Relaxed structures from a DFT study of Ru(CH3C(O)CC(CH3)O) adsorbed on Ru/Si-terminated CsCl-type RuSi(110)

They can include metastable forms and reference structures, such as a clean host or a free molecule. Learned potentials proposed many of the starting structures, and made any amorphous part.

A slab (C5H6O2Ru33Si32), relaxed in rev-vdW-DF2 with the first 32 atoms held:
78
Lattice="10.1525 0 0 -3.3842 9.5719 0 0 0 25" pbc="T T F"
Ru 0.846 1.196 6
Si 3.384 1.196 6
Ru 5.922 1.196 6
Si 8.46 1.196 6
Si 0 3.59 6
Ru 2.538 3.59 6
Si 5.076 3.59 6
Ru 7.614 3.59 6
Ru -0.846 5.982 6
Si 1.692 5.982 6
Ru 4.23 5.982 6
Si 6.768 5.982 6
Si -1.692 8.375 6
Ru 0.846 8.375 6
Si 3.384 8.375 6
Ru 5.922 8.375 6
Si 0 0 8.072
Ru 2.538 0 8.072
Si 5.076 0 8.072
Ru 7.614 0 8.072
Ru -0.846 2.393 8.072
Si 1.692 2.393 8.072
Ru 4.23 2.393 8.072
Si 6.768 2.393 8.072
Si -1.692 4.786 8.072
Ru 0.846 4.786 8.072
Si 3.384 4.786 8.072
Ru 5.922 4.786 8.072
Ru -2.538 7.179 8.072
Si 0 7.179 8.072
Ru 2.538 7.179 8.072
Si 5.076 7.179 8.072
Ru 0.877 1.175 10.102
Ru 5.922 1.2 10.076
Ru 2.544 3.582 10.079
Ru 7.624 3.593 10.096
Ru -0.882 6.018 10.119
Ru 4.233 5.989 10.076
Ru 0.828 8.395 10.113
Ru 5.943 8.361 10.113
Si 3.395 1.205 10.193
Si 8.46 1.197 10.18
Si -0.001 3.584 10.186
Si 5.072 3.585 10.155
Si 1.701 5.989 10.182
Si 6.762 5.972 10.198
Si -1.686 8.373 10.233
Si 3.382 8.378 10.173
Ru 7.581 0.01 12.116
Ru -0.833 2.364 12.127
Ru 4.241 2.413 12.115
Ru 0.837 4.792 12.114
Ru 5.875 4.755 12.104
Ru 2.585 7.189 12.122
Si 1.696 2.458 12.231
Si 5.105 7.202 12.246
Ru -0.848 9.569 12.203
Si 6.715 9.554 12.215
Si 5.082 0.016 12.273
Si 6.759 2.37 12.305
Si 8.332 4.614 12.3
Si 3.311 4.772 12.26
Ru 7.573 7.242 12.263
Si 0.132 7.288 12.294
Ru -0.787 5.854 13.944
O -1.064 9.5 14.315
C -2.189 7.372 14.35
H 5.699 5.643 14.614
C -1.63 8.567 14.959
C 7.706 6.194 15.201
C 6.427 5.456 15.418
H 6.612 4.377 15.514
O -1.381 5.839 15.911
H 5.977 5.808 16.363
C -1.791 8.799 16.437
H 2.099 0.154 16.727
H -2.864 8.882 16.675
H -1.393 7.947 17.005

A slab (C5H6O2Ru33Si32), relaxed in rev-vdW-DF2 with the first 32 atoms held:
78
Lattice="10.1525 0 0 -3.3842 9.5719 0 0 0 25" pbc="T T F"
Ru 0.846 1.196 6
Si 3.384 1.196 6
Ru 5.922 1.196 6
Si 8.46 1.196 6
Si 0 3.59 6
Ru 2.538 3.59 6
Si 5.076 3.59 6
Ru 7.614 3.59 6
Ru -0.846 5.982 6
Si 1.692 5.982 6
Ru 4.23 5.982 6
Si 6.768 5.982 6
Si -1.692 8.375 6
Ru 0.846 8.375 6
Si 3.384 8.375 6
Ru 5.922 8.375 6
Si 0 0 8.072
Ru 2.538 0 8.072
Si 5.076 0 8.072
Ru 7.614 0 8.072
Ru -0.846 2.393 8.072
Si 1.692 2.393 8.072
Ru 4.23 2.393 8.072
Si 6.768 2.393 8.072
Si -1.692 4.786 8.072
Ru 0.846 4.786 8.072
Si 3.384 4.786 8.072
Ru 5.922 4.786 8.072
Ru -2.538 7.179 8.072
Si 0 7.179 8.072
Ru 2.538 7.179 8.072
Si 5.076 7.179 8.072
Ru 2.551 3.602 10.036
Ru 0.844 1.158 10.062
Ru 5.919 1.181 10.093
Ru 7.62 3.581 10.079
Ru -0.844 5.972 10.104
Ru 4.23 5.988 10.085
Ru 0.798 8.404 10.112
Ru 5.915 8.366 10.091
Si 3.357 1.228 10.225
Si 8.466 1.201 10.183
Si 0.032 3.562 10.189
Si 5.082 3.599 10.156
Si 1.695 5.979 10.186
Si 6.76 5.977 10.174
Si -1.702 8.369 10.205
Si 3.389 8.383 10.2
Ru 7.655 0.018 12.138
Ru -0.823 2.403 12.132
Ru 4.256 2.465 12.101
Ru 0.888 4.72 12.126
Ru 5.919 4.779 12.113
Ru 7.582 7.149 12.121
Ru 2.513 7.196 12.14
Si 0.033 0.059 12.218
Ru 2.459 0.054 12.239
Si 5.193 0.203 12.273
Si 6.812 2.43 12.326
Si 8.438 4.749 12.271
Si 3.38 4.853 12.267
Si -0.089 6.985 12.277
Si 5.002 7.146 12.256
Si 1.715 2.367 12.743
Ru 0.9 8.314 13.887
C 2.532 0.04 14.358
H 7.487 7.466 14.435
O 2.052 2.362 14.489
C 2.391 1.236 15.085
C -0.782 8.321 15.094
H -1.566 6.326 15.31
C -1.921 7.364 15.252
O 0.297 8.148 15.851
H -2.454 7.602 16.19
C 2.465 1.351 16.574
H 3.041 2.252 16.832
H 2.926 0.471 17.033
H 1.451 1.497 16.981

A slab (C5H6O2Ru33Si32), relaxed in rev-vdW-DF2 with the first 32 atoms held:
78
Lattice="10.1525 0 0 -3.3842 9.5719 0 0 0 25" pbc="T T F"
Ru 0.846 1.196 6
Si 3.384 1.196 6
Ru 5.922 1.196 6
Si 8.46 1.196 6
Si 0 3.59 6
Ru 2.538 3.59 6
Si 5.076 3.59 6
Ru 7.614 3.59 6
Ru -0.846 5.982 6
Si 1.692 5.982 6
Ru 4.23 5.982 6
Si 6.768 5.982 6
Si -1.692 8.375 6
Ru 0.846 8.375 6
Si 3.384 8.375 6
Ru 5.922 8.375 6
Si 0 0 8.072
Ru 2.538 0 8.072
Si 5.076 0 8.072
Ru 7.614 0 8.072
Ru -0.846 2.393 8.072
Si 1.692 2.393 8.072
Ru 4.23 2.393 8.072
Si 6.768 2.393 8.072
Si -1.692 4.786 8.072
Ru 0.846 4.786 8.072
Si 3.384 4.786 8.072
Ru 5.922 4.786 8.072
Ru -2.538 7.179 8.072
Si 0 7.179 8.072
Ru 2.538 7.179 8.072
Si 5.076 7.179 8.072
Ru 0.854 1.194 10.084
Ru 5.921 1.189 10.078
Si 8.451 1.185 10.148
Ru 2.507 3.614 10.143
Ru 7.607 3.601 10.069
Ru -0.819 5.968 10.118
Ru 4.206 5.995 10.113
Ru 0.88 8.352 10.11
Ru 5.922 8.375 10.075
Si 3.406 1.204 10.222
Si -0.02 3.579 10.181
Si 5.088 3.599 10.177
Si 1.694 5.982 10.241
Si 6.772 5.992 10.173
Si -1.683 8.384 10.178
Si 3.394 8.382 10.194
Ru 7.632 0.017 12.112
Ru 9.232 2.369 12.085
Ru 5.969 4.813 12.119
Ru -2.549 7.209 12.115
Ru -0.839 9.559 12.136
Si 5.08 0.055 12.231
Si 1.514 2.236 12.206
Ru 4.3 2.433 12.168
Si -1.676 4.804 12.243
Si -0.04 7.182 12.235
Ru 2.54 7.175 12.209
Si 5.099 7.202 12.246
Si 6.729 2.389 12.281
Ru 0.792 4.845 12.28
Si 3.492 4.871 12.292
Si 6.754 9.559 12.34
Ru 2.537 3.357 13.865
C 1.249 5.016 14.339
O 2.51 7.054 14.324
C 1.93 6.119 14.957
C 0.443 4.128 15.175
O 0.983 2.988 15.325
H 8.53 3.675 15.49
H -1.242 5.427 15.481
C -0.883 4.436 15.786
C 1.973 6.233 16.462
H 1.051 6.727 16.813
H 2.826 6.855 16.762
H -0.795 4.393 16.884
H 2.037 5.25 16.947
